Relaxed crystal structures

LiLa2SbO6 (P21/c), relaxed in r2SCAN:
{"group": "P2_1/n", "cell": {"a": 5.625, "b": 5.734, "c": 7.981, "beta": 89.76}, "sites": [["La", "4e", 0.9893, 0.0454, 0.249], ["Li", "2c", 0, 0.5, 0], ["Sb", "2b", 0.5, 0, 0], ["O", "4e", 0.0891, 0.4735, 0.2598], ["O", "4e", 0.6939, 0.282, 0.0493], ["O", "4e", 0.2176, 0.1968, 0.9549]]}

LiLaTiO4 (P4/nmm), relaxed in r2SCAN:
{"group": "P4/nmm", "origin": 2, "cell": {"a": 3.747, "c": 12.232}, "sites": [["Li", "2b", 0.75, 0.25, 0.5], ["La", "2c", 0.25, 0.25, 0.8816], ["Ti", "2c", 0.25, 0.25, 0.2965], ["O", "4f", 0.75, 0.25, 0.2572], ["O", "2c", 0.25, 0.25, 0.0769], ["O", "2c", 0.25, 0.25, 0.4416]]}

LiLaO2 (P21/c), relaxed in r2SCAN:
{"group": "P2_1/c", "cell": {"a": 5.856, "b": 6.207, "c": 5.889, "beta": 101.88}, "sites": [["La", "4e", 0.298, 0.071, 0.1989], ["Li", "4e", 0.167, 0.6435, 0.1948], ["O", "4e", 0.0749, 0.3709, 0.2976], ["O", "4e", 0.4073, 0.7609, 0.4857]]}

LiLaO(O2) (P21/c), relaxed in r2SCAN:
{"group": "P2_1/c", "cell": {"a": 8.858, "b": 5.51, "c": 5.545, "beta": 104.15}, "sites": [["La", "4e", 0.3486, -0.0009, 0.1917], ["Li", "4e", 0.0225, 0.8434, 0.3711], ["O", "4e", 0.5013, 0.2507, 0.4974], ["O", "4e", 0.1534, 0.6179, 0.2436], ["O", "4e", 0.1714, 0.425, 0.0603]]}

Li2La8Si6O24(O2) (P-3), relaxed in r2SCAN:
{"group": "P-3", "cell": {"a": 9.604, "c": 7.056}, "sites": [["Li", "2d", "1/3", "2/3", 0.0817], ["La", "2d", "1/3", "2/3", 0.5308], ["La", "6g", 0.0192, 0.2617, 0.2455], ["Si", "6g", 0.02, 0.3946, 0.7568], ["O", "2c", 0, 0, 0.3943], ["O", "6g", 0.0466, 0.2767, 0.9023], ["O", "6g", 0.1021, 0.3746, 0.5609], ["O", "6g", 0.115, 0.5863, 0.7988], ["O", "6g", 0.1724, 0.6816, 0.2584]]}

Li2La5Y3Si6O24(O2) (P3), relaxed in r2SCAN:
{"group": "P3", "cell": {"a": 9.474, "c": 6.925}, "sites": [["Li", "1b", "1/3", "2/3", 0.039], ["Li", "1c", "2/3", "1/3", 0.9175], ["La", "1b", "1/3", "2/3", 0.5159], ["La", "1c", "2/3", "1/3", 0.4695], ["Y", "3d", 0.0107, 0.2587, 0.2449], ["La", "3d", 0.9803, 0.7412, 0.7518], ["Si", "3d", 0.0223, 0.3956, 0.7588], ["Si", "3d", 0.9849, 0.6136, 0.2394], ["O", "1a", 0, 0, 0.3782], ["O", "1a", 0, 0, 0.5945], ["O", "3d", 0.0533, 0.2834, 0.9137], ["O", "3d", 0.9403, 0.7213, 0.094], ["O", "3d", 0.093, 0.3637, 0.5554], ["O", "3d", 0.894, 0.6268, 0.436], ["O", "3d", 0.1226, 0.591, 0.793], ["O", "3d", 0.9019, 0.4188, 0.204], ["O", "3d", 0.1818, 0.709, 0.248], ["O", "3d", 0.828, 0.3217, 0.7476]]}

Li2La6Y2Si6O24(O2) (P-1), relaxed in r2SCAN:
{"group": "P-1", "cell": {"a": 9.473, "b": 9.564, "c": 6.958, "alpha": 90.85, "beta": 89.17, "gamma": 120.11}, "sites": [["Li", "2i", 0.341, 0.6636, 0.0699], ["La", "2i", 0.3309, 0.6657, 0.5261], ["Y", "2i", 0.0188, 0.262, 0.2493], ["La", "2i", 0.7481, 0.7604, 0.2441], ["La", "2i", 0.2428, 0.9804, 0.2446], ["Si", "2i", 0.014, 0.3951, 0.7617], ["Si", "2i", 0.6094, 0.6284, 0.7569], ["Si", "2i", 0.3682, 0.9789, 0.7585], ["O", "2i", 0.0053, 0.0139, 0.394], ["O", "2i", 0.0574, 0.3005, 0.9232], ["O", "2i", 0.7328, 0.777, 0.8988], ["O", "2i", 0.212, 0.9462, 0.8955], ["O", "2i", 0.0889, 0.3573, 0.5638], ["O", "2i", 0.6212, 0.7253, 0.5583], ["O", "2i", 0.2734, 0.8966, 0.5563], ["O", "2i", 0.1027, 0.5904, 0.7767], ["O", "2i", 0.4163, 0.5305, 0.8084], ["O", "2i", 0.4666, 0.8853, 0.8062], ["O", "2i", 0.1821, 0.6901, 0.2433], ["O", "2i", 0.3047, 0.4809, 0.2613], ["O", "2i", 0.5172, 0.8269, 0.2513]]}

Li2La8Si6O25 (P3), relaxed in r2SCAN:
{"group": "P3", "cell": {"a": 9.608, "c": 7.093}, "sites": [["Li", "1b", "1/3", "2/3", 0.0768], ["Li", "1c", "2/3", "1/3", 0.9223], ["La", "1b", "1/3", "2/3", 0.5222], ["La", "1c", "2/3", "1/3", 0.4647], ["La", "3d", 0.0212, 0.2472, 0.2434], ["La", "3d", 0.9795, 0.7141, 0.7642], ["Si", "3d", 0.0231, 0.3861, 0.7552], ["Si", "3d", 0.9799, 0.5977, 0.2477], ["O", "1a", 0, 0, 0.3314], ["O", "3d", 0.0416, 0.2585, 0.8924], ["O", "3d", 0.9476, 0.7064, 0.0955], ["O", "3d", 0.1071, 0.3702, 0.5609], ["O", "3d", 0.9031, 0.6235, 0.4442], ["O", "3d", 0.1212, 0.5765, 0.8068], ["O", "3d", 0.8845, 0.4058, 0.2111], ["O", "3d", 0.1729, 0.68, 0.2575], ["O", "3d", 0.8325, 0.3243, 0.7422]]}

LiLa4AlO8 (Cmmm), relaxed in r2SCAN:
{"group": "Cmmm", "cell": {"a": 5.336, "b": 12.696, "c": 5.351}, "sites": [["Al", "2a", 0, 0, 0], ["Li", "2c", 0.5, 0, 0.5], ["La", "4i", 0, 0.3638, 0], ["La", "4j", 0, 0.1364, 0.5], ["O", "8o", 0.2431, 0, 0.2392], ["O", "4i", 0, 0.1684, 0], ["O", "4j", 0, 0.3196, 0.5]]}

Li2La8Si6O24(O2) (P3), relaxed in r2SCAN:
{"group": "P3", "cell": {"a": 9.67, "c": 7.076}, "sites": [["Li", "1b", "1/3", "2/3", 0.0705], ["Li", "1c", "2/3", "1/3", 0.5819], ["La", "1b", "1/3", "2/3", 0.523], ["La", "1c", "2/3", "1/3", 0.0088], ["La", "3d", 0.0121, 0.2571, 0.2552], ["La", "3d", 0.9858, 0.7392, 0.7453], ["Si", "3d", 0.0239, 0.3952, 0.7569], ["Si", "3d", 0.9813, 0.6069, 0.2464], ["O", "1a", 0, 0, 0.3708], ["O", "1a", 0, 0, 0.5817], ["O", "3d", 0.0534, 0.2814, 0.9059], ["O", "3d", 0.9206, 0.6634, 0.4299], ["O", "3d", 0.1045, 0.3744, 0.562], ["O", "3d", 0.9162, 0.6711, 0.0726], ["O", "3d", 0.118, 0.5867, 0.7911], ["O", "3d", 0.891, 0.4136, 0.2267], ["O", "3d", 0.1739, 0.6898, 0.2468], ["O", "3d", 0.8321, 0.3218, 0.7455]]}

Li2La8Si6O24(O2) (P-6), relaxed in r2SCAN:
{"group": "P-6", "cell": {"a": 9.758, "c": 7.254}, "sites": [["Li", "1a", 0, 0, 0], ["Li", "1b", 0, 0, 0.5], ["La", "2h", "1/3", "2/3", 0.2454], ["La", "3j", 0.4136, 0.0966, 0], ["La", "3k", 0.3949, 0.3371, 0.5], ["Si", "3j", 0.0675, 0.7058, 0], ["Si", "3k", 0.0234, 0.3122, 0.5], ["O", "2i", "2/3", "1/3", 0.1029], ["O", "3j", 0.1908, 0.4531, 0], ["O", "3j", 0.2043, 0.1734, 0], ["O", "3k", 0.0972, 0.8758, 0.5], ["O", "3k", 0.1522, 0.5034, 0.5], ["O", "6l", 0.0293, 0.5935, 0.1838], ["O", "6l", 0.3656, 0.1009, 0.329]]}
